Relaxed structures: P63/mmc InGaO3(0001) on Pn-3m Cu2O(111)

6 cells of InGaO3(0001) on 2 of Cu2O(111), with [01-10] along [10-1]; the film is strained by +4.2% and +4.2% in the plane and −3.8% along its normal. The learned potential PET-MAD placed the film on the substrate, for up to three pairs of terminations. DFT then relaxed up to 6 Å on each side of the interface, with the rest of the substrate held and the rest of the film rigid, and the same atoms of each slab alone.

The strained slab of P63/mmc InGaO3(0001) alone (18 Ga, 18 In and 54 O atoms), relaxed in r2SCAN+rVV10:
90
Lattice="5.996 0 0 0 10.3853 0 0 0 32" pbc="T T F"
O 4.028 2.433 6.742
O 4.028 5.894 6.742
O 4.028 9.356 6.742
Ga 3.983 0.702 7.366
Ga 3.983 4.164 7.366
Ga 3.983 7.625 7.366
O 3.744 0.702 9.158
O 3.744 4.164 9.157
O 3.744 7.626 9.158
O 0.675 2.433 9.288
O 0.675 5.895 9.288
O 0.675 9.357 9.288
In 1.639 0.703 10.187
In 1.639 4.164 10.187
In 1.639 7.626 10.187
In 4.746 2.433 10.299
In 4.746 5.895 10.299
In 4.747 9.357 10.299
O 5.661 0.703 11.232
O 2.741 2.433 11.172
O 5.661 4.164 11.232
O 2.741 5.895 11.172
O 5.661 7.626 11.232
O 2.741 9.357 11.172
O 1.706 0.703 13.112
Ga 5.704 0.703 13.111
Ga 2.705 2.434 13.111
O 4.705 2.434 13.112
O 1.706 4.165 13.112
Ga 5.704 4.165 13.111
Ga 2.705 5.896 13.111
O 4.705 5.895 13.112
O 1.706 7.626 13.112
Ga 5.704 7.627 13.111
Ga 2.705 9.357 13.111
O 4.705 9.357 13.112
O 5.704 0.702 15.024
O 2.706 2.433 15.024
O 5.704 4.164 15.024
O 2.706 5.895 15.024
O 5.704 7.626 15.024
O 2.706 9.357 15.024
In 1.708 0.702 16.001
In 4.706 2.433 16.001
In 1.708 4.164 16.001
In 4.706 5.895 16.001
In 1.708 7.625 16.001
In 4.706 9.356 16.001
O 3.707 0.7 16.98
O 0.709 2.431 16.98
O 3.707 4.162 16.98
O 0.709 5.893 16.98
O 3.707 7.624 16.98
O 0.709 9.355 16.98
O 1.707 0.701 18.894
Ga 3.706 0.702 18.893
Ga 0.708 2.433 18.893
O 4.705 2.432 18.894
O 1.707 4.163 18.894
Ga 3.706 4.164 18.893
Ga 0.708 5.894 18.893
O 4.705 5.894 18.894
O 1.707 7.625 18.894
Ga 3.706 7.625 18.893
Ga 0.708 9.356 18.893
O 4.705 9.355 18.894
O 3.67 0.7 20.837
O 0.748 2.433 20.776
O 3.67 4.162 20.837
O 0.748 5.895 20.776
O 3.67 7.624 20.837
O 0.748 9.357 20.776
In 1.664 0.702 21.712
In 1.664 4.164 21.712
In 1.664 7.626 21.712
In 4.769 2.433 21.825
In 4.769 5.895 21.825
In 4.769 9.357 21.825
O 5.732 0.703 22.715
O 5.732 4.165 22.715
O 5.732 7.626 22.715
O 2.664 2.434 22.855
O 2.664 5.896 22.855
O 2.664 9.358 22.855
Ga 2.417 2.433 24.653
Ga 2.417 5.894 24.653
Ga 2.417 9.356 24.653
O 2.367 0.701 25.286
O 2.367 4.163 25.286
O 2.367 7.625 25.286
